Relaxed crystal structures

V12ReOs3 (Pm-3m), relaxed in PBEsol:
{"group": "Pm-3m", "cell": {"a": 5.934}, "sites": [["Re", "1a", 0, 0, 0], ["Os", "3c", 0, 0.5, 0.5], ["V", "1b", 0.5, 0.5, 0.5], ["V", "3d", 0.5, 0, 0], ["V", "8g", 0.2501, 0.2501, 0.2501]]}
